Relaxed surfaces of Pt6AlSn5 (P-62m)

Miller indices refer to the conventional cell with roughly a = 7.0 Å, c = 5.5 Å. A slab's termination, or an adsorbate's site, needn't be the most stable one. Unless it was free, the lattice is the bulk crystal's, which may come from another functional.

A (11-20) slab (3 Al, 18 Pt and 15 Sn atoms), relaxed in RPBE with the first 17 atoms held:
36
Lattice="5.5434 0 0 0 12.4484 0 0 0 23.9059" pbc="T T F"
Sn 2.772 0 5.935
Sn 2.772 4.084 6.044
Sn 2.772 8.364 6.044
Pt 1.374 6.224 7.127
Pt 4.17 6.224 7.127
Pt 1.354 1.958 7.247
Pt 4.19 1.958 7.247
Pt 1.354 10.49 7.247
Pt 4.19 10.49 7.247
Al 0 0 8.338
Sn 0 4.135 8.311
Sn 0 8.313 8.311
Sn 2.772 2.112 9.548
Sn 2.772 6.224 9.484
Sn 2.772 10.336 9.548
Pt 1.366 0 10.62
Pt 4.177 0 10.62
Pt 1.37 4.25 10.767
Pt 4.173 4.25 10.767
Pt 1.37 8.199 10.767
Pt 4.173 8.199 10.767
Sn 0 2.111 11.879
Sn 0 10.337 11.879
Al 0 6.224 11.967
Sn 2.772 0 13.089
Sn 2.772 4.161 13.156
Sn 2.772 8.287 13.156
Pt 1.361 6.224 14.179
Pt 4.182 6.224 14.179
Pt 1.389 2.051 14.277
Pt 4.155 2.051 14.277
Pt 1.389 10.398 14.277
Pt 4.155 10.398 14.277
Al 0 0 14.682
Sn 0 4.141 15.452
Sn 0 8.307 15.452

A (11-20) slab (3 Al, 18 Pt and 15 Sn atoms), relaxed in RPBE with the first 19 atoms held:
36
Lattice="5.5434 0 0 0 12.4484 0 0 0 23.9059" pbc="T T F"
Sn 0 4.156 5.959
Sn 0 8.292 5.959
Al 0 0 6.673
Pt 1.392 2.044 7.095
Pt 4.152 2.044 7.095
Pt 1.392 10.404 7.095
Pt 4.152 10.404 7.095
Pt 1.359 6.224 7.259
Pt 4.185 6.224 7.259
Sn 2.772 4.147 8.246
Sn 2.772 8.301 8.246
Sn 2.772 0 8.305
Sn 0 2.075 9.484
Al 0 6.224 9.484
Sn 0 10.374 9.484
Pt 1.366 4.24 10.629
Pt 4.177 4.24 10.629
Pt 1.366 8.209 10.629
Pt 4.177 8.209 10.629
Pt 1.367 0 10.738
Pt 4.176 0 10.738
Sn 2.772 2.101 11.859
Sn 2.772 6.224 11.918
Sn 2.772 10.348 11.859
Al 0 0 13.037
Sn 0 4.129 13.097
Sn 0 8.319 13.097
Pt 1.352 1.946 14.156
Pt 4.191 1.946 14.156
Pt 1.352 10.503 14.156
Pt 4.191 10.503 14.156
Pt 1.373 6.224 14.272
Pt 4.171 6.224 14.272
Sn 2.772 4.08 15.347
Sn 2.772 8.368 15.347
Sn 2.772 0 15.485

A (11-20) slab with O added as an adsorbate (6 Al, 1 O, 36 Pt and 30 Sn atoms), relaxed in RPBE with the first 34 atoms held:
73
Lattice="11.0868 0 0 0 12.4484 0 0 0 23.9059" pbc="T T F"
Sn 2.772 0 5.935
Sn 8.315 0 5.935
Sn 2.772 4.084 6.044
Sn 8.315 4.084 6.044
Sn 2.772 8.364 6.044
Sn 8.315 8.364 6.044
Pt 1.374 6.224 7.127
Pt 4.17 6.224 7.127
Pt 6.917 6.224 7.127
Pt 9.713 6.224 7.127
Pt 1.354 1.958 7.247
Pt 4.19 1.958 7.247
Pt 6.897 1.958 7.247
Pt 9.733 1.958 7.247
Pt 1.354 10.49 7.247
Pt 4.19 10.49 7.247
Pt 6.897 10.49 7.247
Pt 9.733 10.49 7.247
Al 0 0 8.338
Al 5.543 0 8.338
Sn 0 4.135 8.311
Sn 5.543 4.135 8.311
Sn 0 8.313 8.311
Sn 5.543 8.313 8.311
Sn 2.772 2.112 9.548
Sn 8.315 2.112 9.548
Sn 2.772 6.224 9.484
Sn 8.315 6.224 9.484
Sn 2.772 10.336 9.548
Sn 8.315 10.336 9.548
Pt 1.366 0 10.62
Pt 4.177 0 10.62
Pt 6.909 0 10.62
Pt 9.721 0 10.62
Pt 1.368 4.241 10.777
Pt 4.175 4.241 10.777
Pt 6.913 4.248 10.765
Pt 9.718 4.248 10.765
Pt 1.368 8.207 10.777
Pt 4.175 8.207 10.777
Pt 6.913 8.201 10.765
Pt 9.718 8.201 10.765
Sn 5.566 2.089 11.902
Sn 11.064 2.089 11.902
Sn 5.566 10.359 11.902
Sn 11.064 10.359 11.902
Al 5.552 6.224 11.976
Al 11.078 6.224 11.976
Sn 2.772 0 12.99
Sn 8.315 0 13.142
Sn 2.772 4.136 13.179
Sn 8.315 4.136 13.164
Sn 2.772 8.313 13.179
Sn 8.315 8.313 13.164
Pt 6.926 2.089 14.248
Pt 9.704 2.089 14.248
Pt 1.36 6.224 14.176
Pt 4.183 6.224 14.176
Pt 6.914 6.224 14.192
Pt 9.716 6.224 14.192
Pt 6.926 10.359 14.248
Pt 9.704 10.359 14.248
Pt 1.357 2.039 14.288
Pt 4.187 2.039 14.288
Pt 1.357 10.409 14.288
Pt 4.187 10.409 14.288
Sn 0.008 4.139 15.465
Sn 5.536 4.139 15.465
Sn 0.008 8.31 15.465
Sn 5.536 8.31 15.465
Al 1.389 0 15.697
Al 4.155 0 15.697
O 2.772 0 16.78

A (11-20) slab with O added as an adsorbate (6 Al, 1 O, 36 Pt and 30 Sn atoms), relaxed in RPBE with the first 34 atoms held:
73
Lattice="11.0868 0 0 0 12.4484 0 0 0 23.9059" pbc="T T F"
Sn 2.772 0 5.935
Sn 8.315 0 5.935
Sn 2.772 4.084 6.044
Sn 8.315 4.084 6.044
Sn 2.772 8.364 6.044
Sn 8.315 8.364 6.044
Pt 1.374 6.224 7.127
Pt 4.17 6.224 7.127
Pt 6.917 6.224 7.127
Pt 9.713 6.224 7.127
Pt 1.354 1.958 7.247
Pt 4.19 1.958 7.247
Pt 6.897 1.958 7.247
Pt 9.733 1.958 7.247
Pt 1.354 10.49 7.247
Pt 4.19 10.49 7.247
Pt 6.897 10.49 7.247
Pt 9.733 10.49 7.247
Al 0 0 8.338
Al 5.543 0 8.338
Sn 0 4.135 8.311
Sn 5.543 4.135 8.311
Sn 0 8.313 8.311
Sn 5.543 8.313 8.311
Sn 2.772 2.112 9.548
Sn 8.315 2.112 9.548
Sn 2.772 6.224 9.484
Sn 8.315 6.224 9.484
Sn 2.772 10.336 9.548
Sn 8.315 10.336 9.548
Pt 1.366 0 10.62
Pt 4.177 0 10.62
Pt 6.909 0 10.62
Pt 9.721 0 10.62
Pt 4.181 4.259 10.737
Pt 1.386 4.24 10.782
Pt 6.91 4.234 10.774
Pt 9.724 4.254 10.758
Pt 1.373 8.193 10.759
Pt 4.177 8.203 10.755
Pt 6.915 8.202 10.771
Pt 9.72 8.195 10.765
Sn 0.003 2.109 11.885
Sn 5.484 2.107 11.949
Sn 0 10.334 11.874
Sn 5.556 10.352 11.886
Al 0.021 6.214 11.959
Al 5.54 6.225 11.964
Sn 8.325 4.141 13.144
Sn 2.762 8.248 13.137
Sn 2.821 12.441 13.097
Sn 8.294 12.426 13.09
Sn 2.844 4.091 13.163
Sn 8.322 8.286 13.161
Pt 6.924 2.019 14.242
Pt 1.391 6.157 14.16
Pt 4.2 6.215 14.183
Pt 6.921 6.214 14.161
Pt 9.743 6.213 14.155
Pt 4.164 10.322 14.215
Pt 1.405 10.388 14.249
Pt 1.369 2.009 14.286
Pt 9.683 2.019 14.273
Pt 6.935 10.407 14.298
Pt 9.708 10.377 14.283
Pt 4.12 2.076 14.389
Al 11.083 12.422 14.69
Al 5.605 12.388 15.079
Sn 11.072 4.117 15.424
Sn 0.047 8.271 15.417
Sn 5.615 4.139 15.455
Sn 5.584 8.295 15.458
O 4.389 0.649 16.065

A (11-20) slab with O added as an adsorbate (6 Al, 1 O, 36 Pt and 30 Sn atoms), relaxed in RPBE with the first 34 atoms held:
73
Lattice="11.0868 0 0 0 12.4484 0 0 0 23.9059" pbc="T T F"
Sn 2.772 0 5.935
Sn 8.315 0 5.935
Sn 2.772 4.084 6.044
Sn 8.315 4.084 6.044
Sn 2.772 8.364 6.044
Sn 8.315 8.364 6.044
Pt 1.374 6.224 7.127
Pt 4.17 6.224 7.127
Pt 6.917 6.224 7.127
Pt 9.713 6.224 7.127
Pt 1.354 1.958 7.247
Pt 4.19 1.958 7.247
Pt 6.897 1.958 7.247
Pt 9.733 1.958 7.247
Pt 1.354 10.49 7.247
Pt 4.19 10.49 7.247
Pt 6.897 10.49 7.247
Pt 9.733 10.49 7.247
Al 0 0 8.338
Al 5.543 0 8.338
Sn 0 4.135 8.311
Sn 5.543 4.135 8.311
Sn 0 8.313 8.311
Sn 5.543 8.313 8.311
Sn 2.772 2.112 9.548
Sn 8.315 2.112 9.548
Sn 2.772 6.224 9.484
Sn 8.315 6.224 9.484
Sn 2.772 10.336 9.548
Sn 8.315 10.336 9.548
Pt 1.366 0 10.62
Pt 4.177 0 10.62
Pt 6.909 0 10.62
Pt 9.721 0 10.62
Pt 1.359 4.249 10.748
Pt 1.359 8.199 10.748
Pt 4.153 4.243 10.777
Pt 9.713 4.239 10.771
Pt 6.9 4.26 10.755
Pt 4.153 8.205 10.777
Pt 6.9 8.188 10.755
Pt 9.713 8.209 10.771
Sn 0.022 2.101 11.93
Sn 5.548 2.118 11.877
Sn 0.022 10.347 11.93
Sn 5.548 10.33 11.877
Al 5.514 6.224 11.957
Al 11.083 6.224 11.968
Sn 2.756 0 13.081
Sn 8.327 0 13.088
Sn 8.294 4.172 13.144
Sn 8.294 8.277 13.144
Sn 2.711 4.122 13.162
Sn 2.711 8.327 13.162
Pt 4.129 6.224 14.15
Pt 1.338 6.224 14.185
Pt 6.87 6.224 14.155
Pt 9.709 6.224 14.176
Pt 4.163 2.034 14.267
Pt 1.42 2.071 14.313
Pt 6.934 2.056 14.28
Pt 9.692 2.066 14.275
Pt 1.42 10.378 14.313
Pt 4.163 10.414 14.267
Pt 6.934 10.392 14.28
Pt 9.692 10.383 14.275
Al 5.562 0 14.681
Al 10.819 0 15.058
Sn 5.51 4.154 15.418
Sn 5.51 8.295 15.418
Sn 11.055 4.132 15.452
Sn 11.055 8.317 15.452
O 1.344 0 15.664

A (11-20) slab with O added as an adsorbate (6 Al, 1 O, 36 Pt and 30 Sn atoms), relaxed in RPBE with the first 34 atoms held:
73
Lattice="11.0868 0 0 0 12.4484 0 0 0 23.9059" pbc="T T F"
Sn 2.772 0 5.935
Sn 8.315 0 5.935
Sn 2.772 4.084 6.044
Sn 8.315 4.084 6.044
Sn 2.772 8.364 6.044
Sn 8.315 8.364 6.044
Pt 1.374 6.224 7.127
Pt 4.17 6.224 7.127
Pt 6.917 6.224 7.127
Pt 9.713 6.224 7.127
Pt 1.354 1.958 7.247
Pt 4.19 1.958 7.247
Pt 6.897 1.958 7.247
Pt 9.733 1.958 7.247
Pt 1.354 10.49 7.247
Pt 4.19 10.49 7.247
Pt 6.897 10.49 7.247
Pt 9.733 10.49 7.247
Al 0 0 8.338
Al 5.543 0 8.338
Sn 0 4.135 8.311
Sn 5.543 4.135 8.311
Sn 0 8.313 8.311
Sn 5.543 8.313 8.311
Sn 2.772 2.112 9.548
Sn 8.315 2.112 9.548
Sn 2.772 6.224 9.484
Sn 8.315 6.224 9.484
Sn 2.772 10.336 9.548
Sn 8.315 10.336 9.548
Pt 1.366 0 10.62
Pt 4.177 0 10.62
Pt 6.909 0 10.62
Pt 9.721 0 10.62
Pt 1.378 4.239 10.787
Pt 4.182 4.23 10.789
Pt 6.914 4.24 10.779
Pt 9.723 4.243 10.782
Pt 1.378 8.209 10.787
Pt 4.182 8.218 10.789
Pt 6.914 8.208 10.779
Pt 9.723 8.205 10.782
Sn 11.063 2.093 11.915
Sn 11.063 10.356 11.915
Sn 5.536 2.085 11.969
Al 0.006 6.224 11.955
Al 5.559 6.224 11.983
Sn 5.536 10.364 11.969
Sn 2.785 0 12.913
Sn 8.232 0 13.107
Sn 2.834 4.089 13.21
Sn 8.319 4.123 13.188
Sn 8.319 8.326 13.188
Sn 2.834 8.359 13.21
Pt 1.378 6.224 14.138
Pt 1.397 1.999 14.246
Pt 4.186 6.224 14.189
Pt 6.906 6.224 14.191
Pt 9.727 6.224 14.159
Pt 1.397 10.449 14.246
Pt 9.716 1.925 14.332
Pt 6.932 2.091 14.273
Pt 6.932 10.357 14.273
Pt 9.716 10.523 14.332
Pt 4.158 1.86 14.429
Pt 4.158 10.589 14.429
Al 0.069 0 15.303
Sn 5.485 4.088 15.431
Sn 11.085 4.117 15.381
Sn 11.085 8.332 15.381
Sn 5.485 8.36 15.431
Al 2.839 0 15.739
O 1.302 0 16.598

A (11-20) slab (6 Al, 36 Pt and 30 Sn atoms), relaxed in RPBE with the first 34 atoms held:
72
Lattice="11.0868 0 0 0 12.4484 0 0 0 23.9059" pbc="T T F"
Sn 2.772 0 5.935
Sn 8.315 0 5.935
Sn 2.772 4.084 6.044
Sn 8.315 4.084 6.044
Sn 2.772 8.364 6.044
Sn 8.315 8.364 6.044
Pt 1.374 6.224 7.127
Pt 4.17 6.224 7.127
Pt 6.917 6.224 7.127
Pt 9.713 6.224 7.127
Pt 1.354 1.958 7.247
Pt 4.19 1.958 7.247
Pt 6.897 1.958 7.247
Pt 9.733 1.958 7.247
Pt 1.354 10.49 7.247
Pt 4.19 10.49 7.247
Pt 6.897 10.49 7.247
Pt 9.733 10.49 7.247
Al 0 0 8.338
Al 5.543 0 8.338
Sn 0 4.135 8.311
Sn 5.543 4.135 8.311
Sn 0 8.313 8.311
Sn 5.543 8.313 8.311
Sn 2.772 2.112 9.548
Sn 8.315 2.112 9.548
Sn 2.772 6.224 9.484
Sn 8.315 6.224 9.484
Sn 2.772 10.336 9.548
Sn 8.315 10.336 9.548
Pt 1.366 0 10.62
Pt 4.177 0 10.62
Pt 6.909 0 10.62
Pt 9.721 0 10.62
Pt 1.37 4.25 10.769
Pt 4.173 4.25 10.769
Pt 6.914 4.25 10.768
Pt 9.716 4.25 10.768
Pt 1.37 8.199 10.769
Pt 4.173 8.199 10.769
Pt 6.914 8.199 10.768
Pt 9.716 8.199 10.768
Sn 0.001 2.11 11.884
Sn 5.542 2.11 11.884
Sn 0.001 10.339 11.884
Sn 5.542 10.339 11.884
Al 0 6.224 11.971
Al 5.543 6.224 11.971
Sn 2.772 0 13.09
Sn 8.315 0 13.091
Sn 2.772 4.161 13.157
Sn 8.315 4.163 13.156
Sn 2.772 8.288 13.157
Sn 8.315 8.285 13.156
Pt 1.362 6.224 14.183
Pt 4.182 6.224 14.183
Pt 6.904 6.224 14.183
Pt 9.726 6.224 14.183
Pt 1.391 2.049 14.286
Pt 4.153 2.049 14.286
Pt 6.933 2.053 14.282
Pt 9.697 2.053 14.282
Pt 1.391 10.399 14.286
Pt 4.153 10.399 14.286
Pt 6.933 10.396 14.282
Pt 9.697 10.396 14.282
Al 5.546 0 14.692
Al 11.084 0 14.692
Sn 0.001 4.142 15.453
Sn 5.542 4.142 15.453
Sn 0.001 8.306 15.453
Sn 5.542 8.306 15.453

A (11-20) slab with CO added as an adsorbate (6 Al, 1 C, 1 O, 36 Pt and 30 Sn atoms), relaxed in RPBE with the first 38 atoms held:
74
Lattice="11.0868 0 0 0 12.4484 0 0 0 23.9059" pbc="T T F"
Sn 0 4.156 5.959
Sn 5.543 4.156 5.959
Sn 0 8.292 5.959
Sn 5.543 8.292 5.959
Al 0 0 6.673
Al 5.543 0 6.673
Pt 1.392 2.044 7.095
Pt 4.152 2.044 7.095
Pt 6.935 2.044 7.095
Pt 9.695 2.044 7.095
Pt 1.392 10.404 7.095
Pt 4.152 10.404 7.095
Pt 6.935 10.404 7.095
Pt 9.695 10.404 7.095
Pt 1.359 6.224 7.259
Pt 4.185 6.224 7.259
Pt 6.902 6.224 7.259
Pt 9.728 6.224 7.259
Sn 2.772 4.147 8.246
Sn 8.315 4.147 8.246
Sn 2.772 8.301 8.246
Sn 8.315 8.301 8.246
Sn 2.772 0 8.305
Sn 8.315 0 8.305
Sn 0 2.075 9.484
Sn 5.543 2.075 9.484
Al 0 6.224 9.484
Al 5.543 6.224 9.484
Sn 0 10.374 9.484
Sn 5.543 10.374 9.484
Pt 1.366 4.24 10.629
Pt 4.177 4.24 10.629
Pt 6.909 4.24 10.629
Pt 9.721 4.24 10.629
Pt 1.366 8.209 10.629
Pt 4.177 8.209 10.629
Pt 6.909 8.209 10.629
Pt 9.721 8.209 10.629
Pt 1.363 0 10.747
Pt 4.173 0 10.727
Pt 6.913 0 10.727
Pt 9.724 0 10.747
Sn 2.771 2.102 11.864
Sn 8.316 2.102 11.864
Sn 2.748 6.224 11.948
Sn 8.339 6.224 11.948
Sn 2.77 10.347 11.864
Sn 8.317 10.347 11.864
Al 5.543 0.003 12.997
Al 0 0.001 13.069
Sn 5.543 4.115 13.093
Sn 0 4.165 13.08
Sn 0 8.288 13.079
Sn 5.543 8.335 13.093
Pt 4.195 1.904 14.156
Pt 6.892 1.904 14.156
Pt 1.347 2 14.159
Pt 9.74 2 14.159
Pt 1.347 10.45 14.16
Pt 9.739 10.45 14.16
Pt 4.195 10.55 14.154
Pt 6.892 10.55 14.154
Pt 4.157 6.224 14.28
Pt 6.93 6.224 14.28
Pt 1.378 6.228 14.548
Pt 9.708 6.228 14.548
Sn 2.912 4.026 15.418
Sn 8.174 4.026 15.418
Sn 2.918 8.426 15.415
Sn 8.169 8.426 15.415
Sn 2.689 0.002 15.455
Sn 8.398 0.002 15.455
C 0 6.24 16.071
O 0 6.253 17.252

A (11-20) slab with CO added as an adsorbate (6 Al, 1 C, 1 O, 36 Pt and 30 Sn atoms), relaxed in RPBE with the first 34 atoms held:
74
Lattice="11.0868 0 0 0 12.4484 0 0 0 23.9059" pbc="T T F"
Sn 2.772 0 5.935
Sn 8.315 0 5.935
Sn 2.772 4.084 6.044
Sn 8.315 4.084 6.044
Sn 2.772 8.364 6.044
Sn 8.315 8.364 6.044
Pt 1.374 6.224 7.127
Pt 4.17 6.224 7.127
Pt 6.917 6.224 7.127
Pt 9.713 6.224 7.127
Pt 1.354 1.958 7.247
Pt 4.19 1.958 7.247
Pt 6.897 1.958 7.247
Pt 9.733 1.958 7.247
Pt 1.354 10.49 7.247
Pt 4.19 10.49 7.247
Pt 6.897 10.49 7.247
Pt 9.733 10.49 7.247
Al 0 0 8.338
Al 5.543 0 8.338
Sn 0 4.135 8.311
Sn 5.543 4.135 8.311
Sn 0 8.313 8.311
Sn 5.543 8.313 8.311
Sn 2.772 2.112 9.548
Sn 8.315 2.112 9.548
Sn 2.772 6.224 9.484
Sn 8.315 6.224 9.484
Sn 2.772 10.336 9.548
Sn 8.315 10.336 9.548
Pt 1.366 0 10.62
Pt 4.177 0 10.62
Pt 6.909 0 10.62
Pt 9.721 0 10.62
Pt 1.376 4.241 10.763
Pt 4.167 4.241 10.763
Pt 6.909 4.242 10.762
Pt 9.721 4.242 10.762
Pt 1.373 8.201 10.766
Pt 4.17 8.201 10.766
Pt 6.911 8.199 10.759
Pt 9.719 8.199 10.759
Sn 0.022 2.111 11.919
Sn 5.521 2.111 11.919
Sn 5.551 10.34 11.878
Sn 11.079 10.34 11.878
Al 0.01 6.216 11.956
Al 5.533 6.216 11.956
Sn 2.772 0.029 13.078
Sn 8.315 0.008 13.099
Sn 8.315 4.144 13.143
Sn 8.315 8.295 13.142
Sn 2.772 4.096 13.161
Sn 2.772 8.255 13.163
Pt 6.909 6.234 14.148
Pt 9.721 6.234 14.148
Pt 1.363 6.172 14.172
Pt 4.18 6.172 14.172
Pt 6.9 2.049 14.289
Pt 9.73 2.049 14.289
Pt 1.393 10.404 14.251
Pt 4.15 10.404 14.251
Pt 6.936 10.387 14.281
Pt 9.694 10.387 14.281
Pt 1.399 2.026 14.644
Pt 4.144 2.026 14.644
Al 5.57 12.415 14.768
Al 11.06 12.415 14.768
Sn 0.026 8.295 15.422
Sn 5.518 8.295 15.422
Sn 5.665 4.2 15.521
Sn 10.965 4.2 15.521
C 2.772 1.858 16.172
O 2.772 1.75 17.345

A (11-20) slab with CO added as an adsorbate (6 Al, 1 C, 1 O, 36 Pt and 30 Sn atoms), relaxed in RPBE with the first 34 atoms held:
74
Lattice="11.0868 0 0 0 12.4484 0 0 0 23.9059" pbc="T T F"
Sn 2.772 0 5.935
Sn 8.315 0 5.935
Sn 2.772 4.084 6.044
Sn 8.315 4.084 6.044
Sn 2.772 8.364 6.044
Sn 8.315 8.364 6.044
Pt 1.374 6.224 7.127
Pt 4.17 6.224 7.127
Pt 6.917 6.224 7.127
Pt 9.713 6.224 7.127
Pt 1.354 1.958 7.247
Pt 4.19 1.958 7.247
Pt 6.897 1.958 7.247
Pt 9.733 1.958 7.247
Pt 1.354 10.49 7.247
Pt 4.19 10.49 7.247
Pt 6.897 10.49 7.247
Pt 9.733 10.49 7.247
Al 0 0 8.338
Al 5.543 0 8.338
Sn 0 4.135 8.311
Sn 5.543 4.135 8.311
Sn 0 8.313 8.311
Sn 5.543 8.313 8.311
Sn 2.772 2.112 9.548
Sn 8.315 2.112 9.548
Sn 2.772 6.224 9.484
Sn 8.315 6.224 9.484
Sn 2.772 10.336 9.548
Sn 8.315 10.336 9.548
Pt 1.366 0 10.62
Pt 4.177 0 10.62
Pt 6.909 0 10.62
Pt 9.721 0 10.62
Pt 4.176 4.247 10.748
Pt 1.384 4.241 10.782
Pt 6.907 4.234 10.775
Pt 9.721 4.25 10.752
Pt 1.385 8.198 10.769
Pt 4.18 8.203 10.76
Pt 6.926 8.202 10.757
Pt 9.731 8.203 10.755
Sn 11.077 2.113 11.868
Al 0.027 6.216 11.948
Al 5.543 6.22 11.943
Sn 0.013 10.34 11.871
Sn 5.56 10.339 11.872
Sn 5.454 2.112 11.987
Sn 2.804 0.035 13.082
Sn 8.314 0 13.087
Sn 8.33 4.163 13.139
Sn 8.355 8.308 13.137
Sn 2.869 4.097 13.173
Sn 2.798 8.271 13.163
Pt 1.404 6.175 14.15
Pt 9.758 6.235 14.139
Pt 6.94 6.263 14.122
Pt 4.22 6.199 14.167
Pt 1.42 10.408 14.248
Pt 9.689 2.046 14.285
Pt 1.363 2.065 14.253
Pt 6.925 2.068 14.276
Pt 4.177 10.415 14.255
Pt 6.96 10.375 14.276
Pt 9.725 10.398 14.275
Al 0.012 12.446 14.668
Al 5.623 12.423 14.715
Pt 4.127 1.996 14.757
Sn 11.059 4.158 15.435
Sn 0.065 8.292 15.414
Sn 5.545 8.308 15.441
Sn 5.732 4.235 15.524
C 3.486 1.781 16.545
O 3.128 1.638 17.638
